Relaxed surfaces of ZrSi (Pnma)

Miller indices refer to the conventional cell with roughly a = 6.9 Å, b = 3.8 Å, c = 5.3 Å. A slab's termination, or an adsorbate's site, needn't be the most stable one. Unless it was free, the lattice is the bulk crystal's, which may come from another functional.

A (210) slab (16 Si and 16 Zr atoms), relaxed in PBEsol:
32
Lattice="5.2791 0 0 0 10.2534 0 0 0 23.5029" pbc="T T F"
Si 4.521 4.634 7.438
Si 3.398 9.76 7.438
Zr 3.287 2.166 7.788
Zr 4.631 7.293 7.788
Si 0.694 2.822 8.131
Si 1.946 7.949 8.131
Zr 0.666 0.102 8.262
Zr 1.974 5.229 8.262
Si 4.592 1.848 10.066
Si 3.326 6.975 10.066
Zr 4.629 4.561 10.214
Zr 3.29 9.688 10.214
Zr 1.981 2.48 10.7
Zr 0.659 7.606 10.7
Si 0.737 0.066 10.92
Si 1.902 5.192 10.92
Si 3.377 4.212 12.582
Si 4.542 9.339 12.582
Zr 4.62 1.798 12.803
Zr 3.298 6.925 12.803
Zr 0.65 4.843 13.289
Zr 1.99 9.97 13.289
Si 1.953 2.43 13.436
Si 0.687 7.557 13.436
Zr 3.305 4.176 15.24
Zr 4.613 9.302 15.24
Si 3.333 1.456 15.372
Si 4.586 6.583 15.372
Zr 0.648 2.112 15.715
Zr 1.992 7.239 15.715
Si 0.758 4.771 16.065
Si 1.882 9.897 16.065

A (001) slab (12 Si and 12 Zr atoms), relaxed in PBEsol:
24
Lattice="3.7722 0 0 0 6.9436 0 0 0 29.5131" pbc="T T F"
Zr 2.829 4.867 7.626
Si 0.943 6.679 7.588
Si 0.943 3.203 8.651
Zr 2.829 1.188 8.82
Si 2.829 3.755 10.194
Zr 0.943 5.698 10.184
Si 2.829 0.301 11.396
Zr 0.943 2.247 11.42
Zr 2.829 4.7 12.785
Si 0.943 6.658 12.857
Si 0.943 3.176 14.018
Zr 2.829 1.229 14.095
Zr 0.943 5.715 15.418
Si 2.829 3.767 15.495
Si 2.829 0.286 16.656
Zr 0.943 2.244 16.728
Zr 2.829 4.697 18.093
Si 0.943 6.642 18.117
Zr 2.829 1.245 19.329
Si 0.943 3.188 19.319
Zr 0.943 5.756 20.693
Si 2.829 3.741 20.862
Si 2.829 0.265 21.925
Zr 0.943 2.076 21.887

A (211) slab (20 Si and 20 Zr atoms), relaxed in PBEsol:
40
Lattice="6.4883 0 0 -2.1022 9.2679 0 0 0 25.4553" pbc="T T F"
Si 1.164 2.601 7.615
Zr 0.031 0.104 7.676
Si 0.1 7.666 7.989
Si 4.403 6.692 8.104
Zr 3.222 4.217 8.2
Zr 3.151 0.893 8.297
Si 5.342 2.548 8.374
Zr 0.026 4.987 8.8
Zr 2.196 7.401 9.743
Si 5.397 0.606 9.994
Si 4.396 5.643 10.347
Zr 1.04 2.245 10.379
Si 2.097 4.769 10.503
Zr -1.083 8.168 10.49
Si 3.136 0.558 10.916
Zr 4.302 3.017 11.022
Zr -0.006 5.355 12.085
Si 1.139 7.804 12.261
Zr 5.355 0.206 12.69
Si 2.198 3.611 12.655
Si -0.095 2.728 12.801
Zr 3.235 6.133 12.765
Si -1.139 7.803 13.194
Zr 2.108 0.984 13.37
Zr 4.288 3.322 14.433
Si -1.033 5.781 14.539
Si 0.005 1.57 14.953
Zr 1.083 7.439 14.966
Si 4.195 0.696 15.108
Zr 1.062 4.094 15.076
Si 3.194 5.733 15.461
Zr 4.292 8.206 15.712
Zr 2.076 1.352 16.656
Si 3.249 3.791 17.082
Zr -1.049 5.446 17.159
Zr 5.368 2.122 17.255
Si 2.085 8.915 17.351
Si -0.1 7.94 17.466
Si 0.938 3.738 17.84
Zr 2.071 6.235 17.779

A (110) slab (16 Si and 16 Zr atoms), relaxed in PBEsol:
32
Lattice="5.2791 0 0 0 7.9021 0 0 0 27.7652" pbc="T T F"
Zr 4.691 3.615 7.736
Si 2.075 4.47 7.909
Si 4.532 1.037 8.152
Zr 1.992 1.869 8.769
Zr 3.293 6.676 9.186
Si 0.696 7.482 9.444
Si 3.345 4.086 9.928
Zr 0.652 4.899 10.316
Zr 4.627 1.855 10.836
Si 1.919 2.675 11.299
Si 4.568 7.148 11.513
Zr 1.986 0.052 11.962
Zr 3.301 4.928 12.489
Si 0.722 5.741 12.905
Si 3.373 2.307 13.21
Zr 0.666 3.133 13.647
Zr 4.614 0.066 14.119
Si 1.906 0.893 14.555
Si 4.557 5.36 14.86
Zr 1.978 6.173 15.276
Zr 3.293 3.147 15.803
Si 0.711 3.954 16.252
Si 3.36 0.525 16.466
Zr 0.652 1.344 16.93
Zr 4.627 6.203 17.449
Si 1.934 7.015 17.837
Si 4.583 3.62 18.321
Zr 1.986 4.426 18.579
Zr 3.287 1.33 18.996
Si 0.747 2.162 19.613
Si 3.204 6.632 19.856
Zr 0.588 7.486 20.03
